Relaxed crystal structures

KSnBr2F (P21/m), relaxed in rev-vdW-DF2:
{"group": "P2_1/m", "cell": {"a": 7.895, "b": 4.292, "c": 8.511, "beta": 108.46}, "sites": [["K", "2e", 0.1641, 0.25, 0.3919], ["Sn", "2e", 0.6429, 0.25, 0.1697], ["Br", "2e", 0.1218, 0.25, 0.8801], ["Br", "2e", 0.5493, 0.25, 0.7049], ["F", "2e", 0.823, 0.25, 0.4109]]}

BaSnF4 (P4/nmm), relaxed in rev-vdW-DF2:
{"group": "P4/nmm", "origin": 2, "cell": {"a": 4.384, "c": 10.881}, "sites": [["Ba", "2c", 0.25, 0.25, 0.1334], ["Sn", "2c", 0.25, 0.25, 0.6245], ["F", "2a", 0.75, 0.25, 0], ["F", "2c", 0.25, 0.25, 0.8169], ["F", "4f", 0.75, 0.25, 0.3162]]}

RbSnF3 (R-3), relaxed in rev-vdW-DF2:
{"group": "R-3", "cell": {"a": 6.824, "c": 15.714}, "sites": [["Rb", "6c", 0, 0, 0.1239], ["Sn", "6c", 0, 0, 0.3611], ["F", "18f", 0.0243, 0.2509, 0.7249]]}

InSnCl3 (R-3), relaxed in rev-vdW-DF2:
{"group": "R-3", "cell": {"a": 8.068, "c": 16.463}, "sites": [["In", "6c", 0, 0, 0.1077], ["Sn", "6c", 0, 0, 0.35], ["Cl", "18f", 0.0153, 0.2632, 0.2485]]}

SnBrF (P4/nmm), relaxed in rev-vdW-DF2:
{"group": "P4/nmm", "origin": 2, "cell": {"a": 4.084, "c": 7.776}, "sites": [["Sn", "2c", 0.25, 0.25, 0.1881], ["Br", "2c", 0.25, 0.25, 0.6524], ["F", "2a", 0.75, 0.25, 0]]}

SnSb2Te4 (R-3m), relaxed in rev-vdW-DF2:
{"group": "R-3m", "cell": {"a": 4.371, "c": 41.395}, "sites": [["Sn", "3a", 0, 0, 0], ["Sb", "6c", 0, 0, 0.427], ["Te", "6c", 0, 0, 0.1342], ["Te", "6c", 0, 0, 0.2875]]}

Bi2SnTe4 (R-3m), relaxed in rev-vdW-DF2:
{"group": "R-3m", "cell": {"a": 4.448, "c": 41.625}, "sites": [["Bi", "6c", 0, 0, 0.4272], ["Sn", "3a", 0, 0, 0], ["Te", "6c", 0, 0, 0.1351], ["Te", "6c", 0, 0, 0.2887]]}

CaSn2I6 (R-3m), relaxed in rev-vdW-DF2:
{"group": "R-3m", "cell": {"a": 4.478, "c": 63.295}, "sites": [["Ca", "3a", 0, 0, 0], ["Sn", "6c", 0, 0, 0.4444], ["I", "6c", 0, 0, 0.0812], ["I", "6c", 0, 0, 0.1925], ["I", "6c", 0, 0, 0.3054]]}

SrSn2Br6 (C2/m), relaxed in rev-vdW-DF2:
{"group": "C2/m", "cell": {"a": 13.309, "b": 4.338, "c": 10.1, "beta": 92.1}, "sites": [["Sr", "2a", 0, 0, 0], ["Sn", "4i", 0.2703, 0, 0.3054], ["Br", "4i", 0.0775, 0, 0.7185], ["Br", "4i", 0.3562, 0, 0.5652], ["Br", "4i", 0.3513, 0, 0.9285]]}

PbSnF4 (P4/nmm), relaxed in rev-vdW-DF2:
{"group": "P4/nmm", "origin": 2, "cell": {"a": 4.36, "c": 10.368}, "sites": [["Pb", "2c", 0.25, 0.25, 0.1218], ["Sn", "2c", 0.25, 0.25, 0.6314], ["F", "2a", 0.75, 0.25, 0], ["F", "2c", 0.25, 0.25, 0.8341], ["F", "4f", 0.75, 0.25, 0.3065]]}

CaSnBr4 (C2/m), relaxed in rev-vdW-DF2:
{"group": "C2/m", "cell": {"a": 14.515, "b": 4.26, "c": 7.478, "beta": 120.5}, "sites": [["Ca", "2a", 0, 0, 0], ["Sn", "2d", 0, 0.5, 0.5], ["Br", "4i", 0.1303, 0, 0.808], ["Br", "4i", 0.3731, 0, 0.7162]]}

MgSnF4 (C2), relaxed in rev-vdW-DF2:
{"group": "C2", "cell": {"a": 13.174, "b": 5.525, "c": 4.968, "beta": 108.62}, "sites": [["Mg", "2a", 0, 0, 0], ["Mg", "2b", 0, 0.464, 0.5], ["Sn", "4c", 0.2094, 0.8554, 0.7269], ["F", "4c", 0.0533, 0.7402, 0.7913], ["F", "4c", 0.0644, 0.2256, 0.7951], ["F", "4c", 0.1403, 0.0161, 0.32], ["F", "4c", 0.1488, 0.5356, 0.4696]]}

ZnSnF4 (C2), relaxed in rev-vdW-DF2:
{"group": "C2", "cell": {"a": 13.259, "b": 5.566, "c": 5.036, "beta": 108.43}, "sites": [["Zn", "2a", 0, 0, 0], ["Zn", "2b", 0, 0.4559, 0.5], ["Sn", "4c", 0.2087, 0.8561, 0.7243], ["F", "4c", 0.0558, 0.7365, 0.7943], ["F", "4c", 0.0711, 0.2203, 0.7956], ["F", "4c", 0.1404, 0.0248, 0.3275], ["F", "4c", 0.1497, 0.542, 0.4653]]}
